Relaxed structures from a DFT study of the reaction Hf-O-H* + HfCl4 → Hf-O-HfCl3* + HCl (next cycle's ligand exchange; following O-H* + HfCl4 → O-HfCl3* + HCl and then O-HfCl3* + H2O → O-HfCl2(OH)* + HCl and then O-HfCl2(OH)* + H2O → O-HfCl(OH)2* + HCl and then O-HfCl(OH)2* + H2O → O-Hf(OH)3* + HCl; the grafted Hf is bonded to one O and one OH of the surface) on α-cristobalite SiO2(101) with 4.9 single silanols per nm²

They can include metastable forms and reference structures, such as a clean host or a free molecule. Learned potentials proposed many of the starting structures, and made any amorphous part.

A slab (Cl4H18Hf2O67Si32), relaxed in r2SCAN+rVV10 with the first 40 atoms held:
123
Lattice="12.8567 0 0 -2.0524 12.6918 0 0 0 27.5" pbc="T T F"
H 7.08 2.814 6
H 3.353 5.987 6
H -0.375 9.16 6
H 8.755 12.333 6
H 1.73 0.184 6.474
H 10.859 3.357 6.474
H 7.132 6.53 6.474
H 3.405 9.703 6.474
O 5.86 1.102 7.332
O 2.133 4.275 7.332
O 11.262 7.448 7.332
O 7.535 10.621 7.332
Si 6.589 2.542 7.355
Si 2.862 5.715 7.355
Si -0.866 8.888 7.355
Si 8.264 12.061 7.355
Si 2.254 0.294 7.843
O 9.266 0.518 7.774
Si 11.383 3.467 7.843
O 5.539 3.691 7.774
Si 7.656 6.64 7.843
O 1.812 6.864 7.774
Si 3.929 9.813 7.843
O 10.942 10.037 7.774
O 0 2.816 7.898
O 9.129 5.989 7.898
O 5.402 9.162 7.898
O 1.675 12.335 7.898
Si 5.232 0.017 8.345
O 2.383 1.84 8.29
Si 1.505 3.19 8.345
O 11.512 5.013 8.29
Si 10.634 6.363 8.345
O 7.785 8.186 8.29
Si 6.907 9.536 8.345
O 4.058 11.358 8.29
O 7.806 2.577 8.414
O 4.078 5.75 8.414
O 0.351 8.923 8.414
O 9.48 12.096 8.414
Si 1.653 8.065 8.842
Si 9.108 1.72 8.853
O 10.407 2.677 8.863
Si 5.378 4.892 8.852
O 6.677 5.853 8.863
O 2.953 9.023 8.864
Si 10.778 11.236 8.854
O -0.776 12.191 8.863
O 5.24 0.678 9.815
O 1.509 3.826 9.832
O 10.65 7.02 9.82
O 6.916 10.173 9.824
O 5.195 4.317 10.348
O 1.496 7.441 10.324
O 10.571 10.645 10.344
O 8.939 1.148 10.358
Si 4.528 0.5 11.25
O 1.651 11.805 11.245
O 0.041 2.254 11.327
Si 0.866 3.648 11.302
O 9.181 5.408 11.26
Si 9.981 6.814 11.27
Si 6.268 10.018 11.281
O 5.474 8.612 11.386
O 3.568 1.744 11.574
O -0.098 4.908 11.626
O 8.974 8.038 11.597
O 5.259 11.25 11.551
Si 1.956 7.767 11.836
Si 9.424 1.401 11.886
Si 5.681 4.542 11.877
Si 11.07 10.885 11.87
O 7.154 3.94 12.119
O 2.08 9.35 12.076
O -0.326 10.249 12.1
O 10.872 0.768 12.178
O 9.543 2.971 12.222
O 5.801 6.126 12.203
O 3.415 7.163 12.184
O -1.658 12.46 12.179
Si 1.211 10.691 12.342
O 5.705 0.491 12.37
Si 12.429 1.139 12.416
O 2.029 3.667 12.424
Si 8.693 4.335 12.379
O 11.14 6.83 12.398
Si 4.967 7.477 12.415
O 7.446 10.076 12.382
Si 8.737 9.163 12.742
Si 5.004 12.381 12.674
O 8.332 0.654 12.836
Si 3.355 2.811 12.791
O 4.64 3.795 12.847
Si -0.357 6.034 12.765
O 0.883 7.082 12.835
O 10.027 10.126 12.855
O 1.522 11.233 13.815
O -0.188 1.696 13.916
O 8.899 4.982 13.854
O 5.277 8.015 13.968
O 8.273 8.456 14.135
O 4.667 11.61 14.102
H 0.722 1.696 14.242
O 3.042 2.08 14.189
O -0.662 5.384 14.219
H 6.235 8.048 14.175
H 9.774 4.891 14.252
H 8.734 7.682 14.473
H 3.713 1.524 14.649
H 2.088 8.641 14.571
H 5.397 11.229 14.613
H 0.028 4.878 14.657
O 2.871 9.046 14.963
Cl 3.202 5.83 15.17
Hf 2.716 11.229 15.383
O 4.792 0.512 15.621
Hf 4.135 7.809 16.038
H 4.745 0.976 16.461
Cl 4.849 10.279 16.631
Cl 6.309 7.135 16.698
O 1.618 10.842 16.893
H 1.544 10.142 17.545
Cl 2.935 7.762 18.052

A slab (Cl4H18Hf2O67Si32), relaxed in r2SCAN+rVV10 with the first 40 atoms held:
123
Lattice="12.8567 0 0 -2.0524 12.6918 0 0 0 27.5" pbc="T T F"
H 7.08 2.814 6
H 3.353 5.987 6
H -0.375 9.16 6
H 8.755 12.333 6
H 1.73 0.184 6.474
H 10.859 3.357 6.474
H 7.132 6.53 6.474
H 3.405 9.703 6.474
O 5.86 1.102 7.332
O 2.133 4.275 7.332
O 11.262 7.448 7.332
O 7.535 10.621 7.332
Si 6.589 2.542 7.355
Si 2.862 5.715 7.355
Si -0.866 8.888 7.355
Si 8.264 12.061 7.355
Si 2.254 0.294 7.843
O 9.266 0.518 7.774
Si 11.383 3.467 7.843
O 5.539 3.691 7.774
Si 7.656 6.64 7.843
O 1.812 6.864 7.774
Si 3.929 9.813 7.843
O 10.942 10.037 7.774
O 0 2.816 7.898
O 9.129 5.989 7.898
O 5.402 9.162 7.898
O 1.675 12.335 7.898
Si 5.232 0.017 8.345
O 2.383 1.84 8.29
Si 1.505 3.19 8.345
O 11.512 5.013 8.29
Si 10.634 6.363 8.345
O 7.785 8.186 8.29
Si 6.907 9.536 8.345
O 4.058 11.358 8.29
O 7.806 2.577 8.414
O 4.078 5.75 8.414
O 0.351 8.923 8.414
O 9.48 12.096 8.414
Si 1.654 8.068 8.843
Si 9.107 1.72 8.852
O 10.406 2.677 8.863
Si 5.378 4.89 8.852
O 6.676 5.852 8.863
O 2.955 9.024 8.866
Si 10.779 11.236 8.855
O -0.775 12.191 8.864
O 5.232 0.673 9.817
O 1.513 3.83 9.827
O 10.65 7.014 9.822
O 6.908 10.177 9.823
O 5.193 4.305 10.343
O 1.494 7.481 10.34
O 10.58 10.643 10.345
O 8.939 1.138 10.352
O 9.184 5.379 11.248
O 1.73 11.718 11.243
Si 4.546 0.454 11.26
O 0.079 2.193 11.287
Si 0.868 3.607 11.289
Si 9.984 6.784 11.27
Si 6.279 9.989 11.288
O 5.51 8.566 11.365
O 3.545 1.661 11.612
O -0.142 4.827 11.622
O 8.977 8.005 11.607
O 5.255 11.197 11.604
Si 9.44 1.379 11.877
Si 5.686 4.502 11.874
Si 1.951 7.712 11.868
Si 11.086 10.862 11.872
O 10.891 0.744 12.149
O 7.161 3.9 12.103
O -0.303 10.235 12.09
O 9.56 2.948 12.217
O 5.807 6.081 12.219
O 3.435 7.149 12.177
O -1.641 12.43 12.21
O 2.065 9.28 12.257
O 5.736 0.48 12.362
Si 12.446 1.114 12.402
O 2.036 3.642 12.404
Si 8.698 4.305 12.369
O 11.146 6.792 12.394
Si 4.993 7.446 12.408
O 7.468 10.052 12.375
Si 1.222 10.677 12.383
Si 8.753 9.137 12.746
Si 5.023 12.363 12.699
O 8.362 0.624 12.834
Si 3.346 2.771 12.795
O 4.647 3.736 12.832
Si -0.375 5.957 12.762
O 0.897 6.958 12.821
O 10.052 10.088 12.853
O 8.898 4.951 13.844
O 1.526 11.296 13.825
O -0.185 1.712 13.888
O 5.308 8.017 13.945
H 2.633 9.011 14.025
O 8.283 8.449 14.145
H 0.721 1.708 14.228
O 3.009 2.089 14.209
H 9.774 4.868 14.24
O -0.707 5.309 14.21
H 6.266 8.046 14.159
O 4.675 11.657 14.153
H 8.761 7.704 14.521
H 3.679 1.551 14.697
H -0.037 4.78 14.651
H 5.389 11.298 14.7
O 3.008 9.213 14.896
Cl 3.276 5.918 15.184
Hf 2.693 11.32 15.428
O 4.783 0.606 15.633
Hf 4.137 7.937 16.033
H 4.885 1.135 16.427
Cl 6.31 7.321 16.74
Cl 4.789 10.432 16.764
O 1.561 10.882 16.891
H 1.463 10.176 17.532
Cl 2.859 7.87 17.998

A slab (Cl4H18Hf2O67Si32), relaxed in r2SCAN+rVV10 with the first 40 atoms held:
123
Lattice="12.8567 0 0 -2.0524 12.6918 0 0 0 27.5" pbc="T T F"
H 7.08 2.814 6
H 3.353 5.987 6
H -0.375 9.16 6
H 8.755 12.333 6
H 1.73 0.184 6.474
H 10.859 3.357 6.474
H 7.132 6.53 6.474
H 3.405 9.703 6.474
O 5.86 1.102 7.332
O 2.133 4.275 7.332
O 11.262 7.448 7.332
O 7.535 10.621 7.332
Si 6.589 2.542 7.355
Si 2.862 5.715 7.355
Si -0.866 8.888 7.355
Si 8.264 12.061 7.355
Si 2.254 0.294 7.843
O 9.266 0.518 7.774
Si 11.383 3.467 7.843
O 5.539 3.691 7.774
Si 7.656 6.64 7.843
O 1.812 6.864 7.774
Si 3.929 9.813 7.843
O 10.942 10.037 7.774
O 0 2.816 7.898
O 9.129 5.989 7.898
O 5.402 9.162 7.898
O 1.675 12.335 7.898
Si 5.232 0.017 8.345
O 2.383 1.84 8.29
Si 1.505 3.19 8.345
O 11.512 5.013 8.29
Si 10.634 6.363 8.345
O 7.785 8.186 8.29
Si 6.907 9.536 8.345
O 4.058 11.358 8.29
O 7.806 2.577 8.414
O 4.078 5.75 8.414
O 0.351 8.923 8.414
O 9.48 12.096 8.414
Si 5.376 4.891 8.85
Si 1.654 8.064 8.843
Si 9.108 1.72 8.853
O 10.406 2.678 8.863
O 6.677 5.85 8.864
O 2.953 9.023 8.864
Si 10.779 11.237 8.851
O -0.776 12.192 8.862
O 5.246 0.687 9.811
O 1.517 3.833 9.828
O 10.632 7.011 9.826
O 6.923 10.168 9.826
O 5.171 4.309 10.339
O 1.505 7.442 10.327
O 10.582 10.648 10.343
O 8.947 1.136 10.354
Si 4.545 0.498 11.248
O 1.684 11.794 11.236
O 0.039 2.275 11.321
Si 0.876 3.662 11.299
O 9.201 5.417 11.329
Si 9.993 6.824 11.296
Si 6.292 10.006 11.291
O 5.505 8.595 11.397
O 3.572 1.728 11.586
O -0.079 4.925 11.627
O 8.989 8.056 11.621
O 5.273 11.23 11.566
Si 1.978 7.761 11.837
Si 9.442 1.393 11.879
Si 5.689 4.514 11.859
Si -1.755 10.911 11.856
O 7.157 3.887 12.047
O 2.104 9.343 12.083
O -0.302 10.26 12.088
O -1.616 12.487 12.148
O 10.893 0.76 12.168
O 9.559 2.963 12.204
O 5.824 6.096 12.191
O 3.439 7.154 12.179
Si 1.236 10.688 12.336
O 5.728 0.492 12.36
Si 12.446 1.149 12.403
O 2.041 3.668 12.42
Si 8.677 4.305 12.392
O 11.177 6.862 12.396
Si 4.994 7.449 12.408
O 7.472 10.072 12.389
Si 5.022 12.378 12.672
O 8.357 0.64 12.835
Si 3.361 2.806 12.792
O 4.654 3.779 12.847
Si -0.337 6.046 12.771
O 0.916 7.081 12.848
Si 8.788 9.191 12.758
O 10.056 10.183 12.862
O 1.542 11.234 13.808
O -0.167 1.69 13.909
O 8.748 4.863 13.904
O 5.315 7.96 13.972
O 8.461 8.409 14.144
O 4.674 11.624 14.109
H 0.747 1.7 14.225
O 3.037 2.087 14.194
O -0.647 5.394 14.22
H 6.261 7.872 14.205
H 9.603 5.076 14.29
H 2.154 8.649 14.543
H 0.01 4.824 14.629
H 5.402 11.259 14.634
H 3.706 1.533 14.66
H 8.687 8.766 15.005
O 2.925 9.058 14.955
Cl 3.265 5.828 15.221
Hf 2.729 11.243 15.38
O 4.786 0.523 15.63
Hf 4.174 7.832 16.044
H 4.753 0.989 16.469
Cl 4.861 10.325 16.647
Cl 6.381 7.251 16.708
O 1.627 10.825 16.881
H 1.572 10.126 17.535
Cl 2.984 7.79 18.064

A slab (Cl4H18Hf2O67Si32), relaxed in r2SCAN+rVV10 with the first 40 atoms held:
123
Lattice="12.8567 0 0 -2.0524 12.6918 0 0 0 27.5" pbc="T T F"
H 7.08 2.814 6
H 3.353 5.987 6
H -0.375 9.16 6
H 8.755 12.333 6
H 1.73 0.184 6.474
H 10.859 3.357 6.474
H 7.132 6.53 6.474
H 3.405 9.703 6.474
O 5.86 1.102 7.332
O 2.133 4.275 7.332
O 11.262 7.448 7.332
O 7.535 10.621 7.332
Si 6.589 2.542 7.355
Si 2.862 5.715 7.355
Si -0.866 8.888 7.355
Si 8.264 12.061 7.355
Si 2.254 0.294 7.843
O 9.266 0.518 7.774
Si 11.383 3.467 7.843
O 5.539 3.691 7.774
Si 7.656 6.64 7.843
O 1.812 6.864 7.774
Si 3.929 9.813 7.843
O 10.942 10.037 7.774
O 0 2.816 7.898
O 9.129 5.989 7.898
O 5.402 9.162 7.898
O 1.675 12.335 7.898
Si 5.232 0.017 8.345
O 2.383 1.84 8.29
Si 1.505 3.19 8.345
O 11.512 5.013 8.29
Si 10.634 6.363 8.345
O 7.785 8.186 8.29
Si 6.907 9.536 8.345
O 4.058 11.358 8.29
O 7.806 2.577 8.414
O 4.078 5.75 8.414
O 0.351 8.923 8.414
O 9.48 12.096 8.414
Si 9.106 1.719 8.849
Si 1.65 8.064 8.844
O 10.407 2.675 8.867
Si 5.376 4.89 8.852
O 6.678 5.848 8.865
O 2.952 9.021 8.863
Si 10.78 11.236 8.851
O -0.776 12.194 8.862
O 5.259 0.688 9.814
O 1.495 3.83 9.828
O 10.657 6.993 9.831
O 6.929 10.187 9.825
O 8.92 1.128 10.345
O 5.186 4.303 10.345
O 1.468 7.454 10.324
O 10.595 10.638 10.338
Si 4.575 0.433 11.249
O 5.559 8.478 11.248
O 1.741 11.713 11.169
O 0.126 2.187 11.336
Si 0.894 3.612 11.311
O 9.257 5.327 11.286
Si 10.035 6.747 11.298
Si 6.316 9.905 11.284
O 9.014 7.95 11.65
O 3.591 1.632 11.656
O -0.115 4.817 11.69
O 5.263 11.078 11.67
Si 2 7.707 11.83
Si 9.465 1.325 11.858
Si 5.721 4.474 11.865
Si -1.73 10.847 11.855
O 7.195 3.848 12.037
O 3.466 7.061 12.045
O 10.92 0.679 12.066
O 2.159 9.285 12.122
O -0.262 10.206 12.058
O 9.583 2.881 12.247
O 5.859 6.042 12.244
O -1.592 12.413 12.205
Si 5.009 7.402 12.327
Si 1.278 10.63 12.289
O 5.765 0.399 12.362
Si 12.457 1.076 12.398
O 2.103 3.66 12.378
Si 8.723 4.244 12.371
O 11.203 6.778 12.412
O 7.485 9.954 12.393
Si 5.059 12.295 12.698
O 8.404 0.543 12.824
Si 3.382 2.77 12.805
Si -0.298 5.979 12.809
O 0.96 6.996 12.833
Si 8.809 9.099 12.776
O 10.092 10.08 12.835
O 4.704 3.709 12.854
O 1.596 11.282 13.727
O 5.167 8.061 13.817
O 12.558 1.625 13.913
O 8.855 4.857 13.868
O 2.992 2.137 14.231
O 8.449 8.459 14.223
O 4.702 11.668 14.216
H 0.575 1.836 14.262
H 9.684 4.708 14.333
O -0.515 5.343 14.281
H 5.97 7.895 14.327
H 9.043 7.81 14.608
H 3.927 8.799 14.659
H 3.584 1.556 14.752
H 5.425 11.421 14.813
H 0.075 5.63 14.987
O 3.193 9.226 15.158
Hf 2.746 11.298 15.299
O 4.511 0.482 15.818
H 4.836 1.029 16.535
Cl 1.404 6.896 16.718
O 1.608 10.314 16.697
Hf 2.952 8.624 17.143
Cl 4.966 7.408 17.16
Cl 4.528 10.953 17.157
H 1.232 10.724 17.483
Cl 2.491 9.085 19.41

A slab (H18HfO67Si32), relaxed in r2SCAN+rVV10 with the first 40 atoms held:
118
Lattice="12.8567 0 0 -2.0524 12.6918 0 0 0 27.5" pbc="T T F"
H 7.08 2.814 6
H 3.353 5.987 6
H -0.375 9.16 6
H 8.755 12.333 6
H 1.73 0.184 6.474
H 10.859 3.357 6.474
H 7.132 6.53 6.474
H 3.405 9.703 6.474
O 5.86 1.102 7.332
O 2.133 4.275 7.332
O 11.262 7.448 7.332
O 7.535 10.621 7.332
Si 6.589 2.542 7.355
Si 2.862 5.715 7.355
Si -0.866 8.888 7.355
Si 8.264 12.061 7.355
Si 2.254 0.294 7.843
O 9.266 0.518 7.774
Si 11.383 3.467 7.843
O 5.539 3.691 7.774
Si 7.656 6.64 7.843
O 1.812 6.864 7.774
Si 3.929 9.813 7.843
O 10.942 10.037 7.774
O 0 2.816 7.898
O 9.129 5.989 7.898
O 5.402 9.162 7.898
O 1.675 12.335 7.898
Si 5.232 0.017 8.345
O 2.383 1.84 8.29
Si 1.505 3.19 8.345
O 11.512 5.013 8.29
Si 10.634 6.363 8.345
O 7.785 8.186 8.29
Si 6.907 9.536 8.345
O 4.058 11.358 8.29
O 7.806 2.577 8.414
O 4.078 5.75 8.414
O 0.351 8.923 8.414
O 9.48 12.096 8.414
Si 9.108 1.72 8.85
O 10.407 2.678 8.864
Si 5.378 4.892 8.853
O 6.678 5.851 8.863
Si 1.651 8.063 8.851
O 2.952 9.021 8.864
Si 10.779 11.237 8.852
O -0.775 12.192 8.864
O 5.223 0.671 9.819
O 1.531 3.834 9.823
O 10.659 7.016 9.819
O 6.905 10.177 9.829
O 1.471 7.455 10.336
O 10.568 10.657 10.344
O 8.944 1.141 10.352
O 5.205 4.314 10.351
O 9.185 5.377 11.232
Si 4.562 0.462 11.275
O 0.096 2.177 11.257
Si 0.87 3.601 11.272
Si 9.985 6.784 11.259
O 5.454 8.557 11.302
Si 6.26 9.959 11.287
O 1.741 11.732 11.287
O 3.564 1.674 11.633
O -0.156 4.808 11.594
O 8.975 7.998 11.592
O 5.261 11.18 11.647
Si 9.441 1.387 11.875
Si 5.685 4.54 11.882
Si 1.941 7.691 11.868
Si 11.083 10.859 11.868
O 7.154 3.926 12.144
O 3.408 7.074 12.145
O -0.309 10.222 12.06
O 10.899 0.765 12.154
O 9.553 2.957 12.219
O 5.81 6.114 12.228
O 2.076 9.263 12.186
O -1.64 12.425 12.234
O 5.771 0.517 12.355
Si 12.457 1.118 12.386
O 2.021 3.64 12.405
Si 8.7 4.32 12.367
O 11.142 6.79 12.389
Si 4.948 7.466 12.394
O 7.435 9.985 12.398
Si 1.227 10.629 12.369
Si -0.388 5.932 12.739
Si 8.753 9.113 12.748
Si 5.034 12.364 12.72
O 8.373 0.633 12.836
Si 3.349 2.795 12.798
O 4.633 3.784 12.845
O 0.881 6.931 12.826
O 10.034 10.095 12.839
O 8.939 4.978 13.838
O 1.472 11.201 13.841
O -0.152 1.766 13.858
O 5.156 8.083 13.895
H 0.758 1.733 14.187
O 3.021 2.139 14.231
H 9.849 4.945 14.164
O -0.746 5.223 14.161
H 6.072 8.094 14.207
O 8.383 8.392 14.161
O 4.662 11.738 14.197
H -0.277 4.415 14.393
H 8.816 7.558 14.369
H 5.105 10.944 14.526
H 3.722 1.663 14.743
H 4.006 9.122 15.419
H 5.736 1.214 15.513
Hf 2.547 11.448 15.453
O 4.911 0.73 15.564
O 3.711 9.933 15.843
O 1.261 11.278 16.868
H 0.616 11.786 17.355

A slab (Cl3H17Hf2O67Si32), relaxed in r2SCAN+rVV10 with the first 40 atoms held:
121
Lattice="12.8567 0 0 -2.0524 12.6918 0 0 0 27.5" pbc="T T F"
H 7.08 2.814 6
H 3.353 5.987 6
H -0.375 9.16 6
H 8.755 12.333 6
H 1.73 0.184 6.474
H 10.859 3.357 6.474
H 7.132 6.53 6.474
H 3.405 9.703 6.474
O 5.86 1.102 7.332
O 2.133 4.275 7.332
O 11.262 7.448 7.332
O 7.535 10.621 7.332
Si 6.589 2.542 7.355
Si 2.862 5.715 7.355
Si -0.866 8.888 7.355
Si 8.264 12.061 7.355
Si 2.254 0.294 7.843
O 9.266 0.518 7.774
Si 11.383 3.467 7.843
O 5.539 3.691 7.774
Si 7.656 6.64 7.843
O 1.812 6.864 7.774
Si 3.929 9.813 7.843
O 10.942 10.037 7.774
O 0 2.816 7.898
O 9.129 5.989 7.898
O 5.402 9.162 7.898
O 1.675 12.335 7.898
Si 5.232 0.017 8.345
O 2.383 1.84 8.29
Si 1.505 3.19 8.345
O 11.512 5.013 8.29
Si 10.634 6.363 8.345
O 7.785 8.186 8.29
Si 6.907 9.536 8.345
O 4.058 11.358 8.29
O 7.806 2.577 8.414
O 4.078 5.75 8.414
O 0.351 8.923 8.414
O 9.48 12.096 8.414
Si 1.647 8.065 8.841
Si 10.779 11.237 8.849
Si 9.104 1.718 8.852
O 10.408 2.67 8.867
Si 5.378 4.894 8.856
O 6.682 5.847 8.863
O 2.953 9.018 8.866
O -0.775 12.192 8.863
O 5.268 0.666 9.827
O 1.506 3.807 9.841
O 10.654 6.999 9.826
O 6.974 10.167 9.827
O 8.897 1.133 10.348
O 1.422 7.462 10.318
O 10.578 10.642 10.333
O 5.19 4.348 10.365
O 5.585 8.433 11.214
O 1.763 11.663 11.167
Si 4.592 0.387 11.261
O 0.111 2.138 11.311
Si 0.893 3.555 11.316
O 9.309 5.277 11.27
Si 10.047 6.721 11.293
Si 6.356 9.85 11.275
O 5.292 11.029 11.617
O 3.608 1.582 11.676
O -0.117 4.752 11.709
O 8.997 7.891 11.669
Si 1.982 7.662 11.818
Si 9.43 1.297 11.87
Si 5.707 4.516 11.893
Si -1.752 10.832 11.851
O 10.889 0.648 12.047
O 3.45 7.011 11.952
O -0.28 10.184 12.021
O 7.185 3.898 12.062
O 2.135 9.234 12.173
O -1.612 12.392 12.232
O 9.535 2.846 12.296
Si 4.959 7.437 12.33
Si 1.256 10.586 12.271
O 5.769 0.33 12.391
Si 12.421 1.051 12.387
O 2.08 3.558 12.412
Si 8.727 4.243 12.379
O 5.808 6.064 12.354
O 11.234 6.764 12.383
O 7.492 9.881 12.416
Si 5.065 12.202 12.683
O 8.38 0.487 12.826
Si 3.403 2.729 12.817
O 4.696 3.698 12.847
Si -0.301 5.929 12.807
O 0.971 6.929 12.832
Si 8.834 9.04 12.807
O 10.081 10.065 12.827
O 5.076 8.281 13.717
O 1.537 11.247 13.72
O 12.479 1.63 13.893
O 8.861 4.904 13.858
O 4.701 11.43 14.136
H 0.46 1.949 14.244
H 9.743 4.922 14.249
H 5.079 10.535 14.234
O 3.098 2.092 14.267
O -0.531 5.263 14.265
O 8.719 8.408 14.286
H 8.31 7.543 14.376
H 4.624 7.943 14.504
H 3.794 1.663 14.792
H -0.277 5.808 15.021
Hf 2.725 11.375 15.233
O 4.932 0.541 15.821
O 3.541 9.687 15.81
Cl 3.214 6.573 15.881
Cl 0.008 7.926 16.165
H 5.345 1.08 16.497
O 1.364 10.578 16.583
H 0.412 10.71 16.604
Hf 2.248 8.581 16.746
Cl 2.687 8.571 19.027

A slab (Cl3H17Hf2O67Si32), relaxed in r2SCAN+rVV10 with the first 40 atoms held:
121
Lattice="12.8567 0 0 -2.0524 12.6918 0 0 0 27.5" pbc="T T F"
H 7.08 2.814 6
H 3.353 5.987 6
H -0.375 9.16 6
H 8.755 12.333 6
H 1.73 0.184 6.474
H 10.859 3.357 6.474
H 7.132 6.53 6.474
H 3.405 9.703 6.474
O 5.86 1.102 7.332
O 2.133 4.275 7.332
O 11.262 7.448 7.332
O 7.535 10.621 7.332
Si 6.589 2.542 7.355
Si 2.862 5.715 7.355
Si -0.866 8.888 7.355
Si 8.264 12.061 7.355
Si 2.254 0.294 7.843
O 9.266 0.518 7.774
Si 11.383 3.467 7.843
O 5.539 3.691 7.774
Si 7.656 6.64 7.843
O 1.812 6.864 7.774
Si 3.929 9.813 7.843
O 10.942 10.037 7.774
O 0 2.816 7.898
O 9.129 5.989 7.898
O 5.402 9.162 7.898
O 1.675 12.335 7.898
Si 5.232 0.017 8.345
O 2.383 1.84 8.29
Si 1.505 3.19 8.345
O 11.512 5.013 8.29
Si 10.634 6.363 8.345
O 7.785 8.186 8.29
Si 6.907 9.536 8.345
O 4.058 11.358 8.29
O 7.806 2.577 8.414
O 4.078 5.75 8.414
O 0.351 8.923 8.414
O 9.48 12.096 8.414
Si 9.108 1.72 8.849
Si 1.649 8.061 8.85
O 10.409 2.675 8.865
Si 5.379 4.894 8.85
O 6.681 5.848 8.863
O 2.949 9.022 8.863
Si 10.78 11.237 8.851
O -0.776 12.197 8.864
O 5.226 0.662 9.831
O 1.528 3.837 9.82
O 10.642 7.016 9.821
O 6.931 10.166 9.83
O 8.934 1.137 10.347
O 5.197 4.312 10.346
O 1.459 7.444 10.329
O 10.592 10.662 10.346
Si 4.59 0.417 11.291
O 0.117 2.187 11.285
Si 0.88 3.614 11.272
O 9.262 5.358 11.29
Si 10.013 6.791 11.289
O 5.477 8.532 11.293
Si 6.295 9.923 11.289
O 1.761 11.696 11.285
O -0.141 4.806 11.622
O 8.989 7.988 11.644
O 5.292 11.154 11.623
O 3.581 1.619 11.69
Si 1.981 7.653 11.848
Si 9.458 1.362 11.864
Si 5.741 4.54 11.857
Si -1.745 10.849 11.869
O 10.918 0.712 12.095
O 7.197 3.885 12.054
O 3.446 7.018 12.066
O -0.281 10.206 12.063
O 9.59 2.922 12.228
O 5.86 6.101 12.223
O 2.119 9.225 12.176
O -1.606 12.418 12.25
O 5.788 0.447 12.385
Si 12.463 1.096 12.363
O 2.07 3.653 12.37
Si 8.727 4.284 12.384
O 11.206 6.829 12.38
Si 4.973 7.443 12.396
O 7.457 9.958 12.408
Si 1.26 10.582 12.363
Si 3.405 2.833 12.741
Si 5.077 12.32 12.711
O 8.406 0.595 12.836
O 4.7 3.762 12.828
Si -0.357 5.946 12.761
O 0.942 6.906 12.837
Si 8.792 9.115 12.801
O 10.063 10.112 12.844
O -0.094 1.805 13.807
O 1.531 11.143 13.84
O 8.831 4.884 13.879
O 5.249 8.005 13.877
H 9.703 5.092 14.235
O -0.712 5.252 14.186
O 4.747 11.611 14.175
O 3.11 2.23 14.261
O 8.64 8.482 14.275
H 2.178 1.967 14.37
H -0.28 4.423 14.41
H 4.658 8.569 14.426
H 7.844 7.973 14.46
H 5.313 10.88 14.462
H -0.161 1.295 14.622
Hf 2.738 11.276 15.37
O 3.935 9.645 15.573
O 5.029 0.522 15.674
Cl 4.915 4.044 16.136
H 3.791 9.065 16.327
Hf 3.981 1.911 16.408
Cl 1.633 1.335 16.604
O 1.635 10.906 16.88
H 1.19 11.236 17.658
Cl 4.405 1.553 18.685
